Relaxed structures: In0.3125Ga0.6875As/In0.1875Al0.375Ga0.4375As on In0.125Al0.875As(001)

Each layer is strained to the substrate's lattice, and an alloy is one quasirandom cell.

A superlattice of the two layers (Al7As48Ga27In14), relaxed in r2SCAN:
96
Lattice="8.0865 0 0 0 8.0865 0 0 0 34.8359" pbc="T T T"
In 0.03 4.059 0.746
In 0.035 8.07 0.733
Ga 4.011 4.066 0.808
In 4.01 8.078 0.8
As 5.987 4.135 2.224
As 2.095 4.042 2.347
As 6.086 7.999 2.309
As 2.003 0.009 2.433
Ga 6.057 6.048 3.725
Ga 2.031 2.042 3.797
In 6.06 2.045 3.757
Ga 2.03 6.051 3.776
As 8.062 6.049 5.144
As 4.069 6.064 5.155
As 0.082 2.033 5.265
As 3.965 2.024 5.275
Ga 4.051 4.079 6.596
Ga 8.082 4.077 6.597
Ga 4.05 8.051 6.596
Ga 8.082 8.05 6.598
As 2.022 4.145 7.942
As 6.054 0.002 8.027
As 6.068 4.046 8.006
As 2.033 7.986 7.962
In 2.037 2.035 9.441
Ga 6.056 2.04 9.437
Ga 2.035 6.052 9.42
Ga 6.059 6.054 9.425
As 4.034 5.983 10.83
As 0.017 6.067 10.778
As 7.991 2.015 10.9
As 4.143 2.122 10.953
In 0.012 4.083 12.445
Ga 4.05 4.094 12.39
In 4.048 8.055 12.393
In 0.013 8.042 12.459
As 2.151 4.05 13.946
As 5.952 4.165 13.896
As 6.041 7.972 14.01
As 2.066 0.007 14.055
Ga 2.097 2.054 15.405
In 6.011 2.055 15.402
Ga 2.085 6.045 15.398
Ga 6.003 6.036 15.442
As 0.01 6.031 16.697
As 0.108 2.05 16.775
As 4.032 6.048 16.921
As 3.958 2.037 16.995
In 0.026 8.061 18.308
Ga 4.022 8.069 18.334
In 0.026 4.065 18.368
Ga 4.019 4.059 18.388
As 5.978 4.043 19.849
As 2.123 8.07 19.846
As 5.97 8.083 19.795
As 2.111 4.057 19.904
Al 2.063 2.001 21.233
Ga 6.011 2.002 21.215
Ga 6.014 6.081 21.218
Ga 2.07 6.082 21.263
As 8.079 1.921 22.546
As 8.075 6.155 22.561
As 4.042 2.016 22.68
As 4.054 6.068 22.694
Al 4.047 0.002 24.073
Ga 4.049 4.041 24.073
In 8.083 4.037 24.065
Al 8.078 8.085 24.054
As 6.052 0 25.466
As 2.029 8.085 25.458
As 2.128 4.04 25.562
As 5.961 4.035 25.565
Al 2.067 1.993 26.899
Al 6.016 1.991 26.905
Al 2.062 6.089 26.894
Ga 6.011 6.085 26.901
As 8.084 2.002 28.177
As 8.083 6.08 28.186
As 4.043 1.993 28.37
As 4.037 6.089 28.374
Ga 4.046 0 29.81
In 8.079 0.001 29.823
Ga 4.046 4.04 29.755
In 8.079 4.038 29.761
As 2.119 4.028 31.242
As 2.132 0.01 31.307
As 5.949 0.001 31.327
As 5.963 4.039 31.262
Ga 2.074 6.038 32.629
Al 2.073 2.045 32.674
Ga 5.995 2.046 32.692
Ga 5.998 6.039 32.68
As 0.017 6.057 33.937
As 0.001 2.027 33.969
As 4.008 5.975 34.121
As 4.023 2.123 34.156
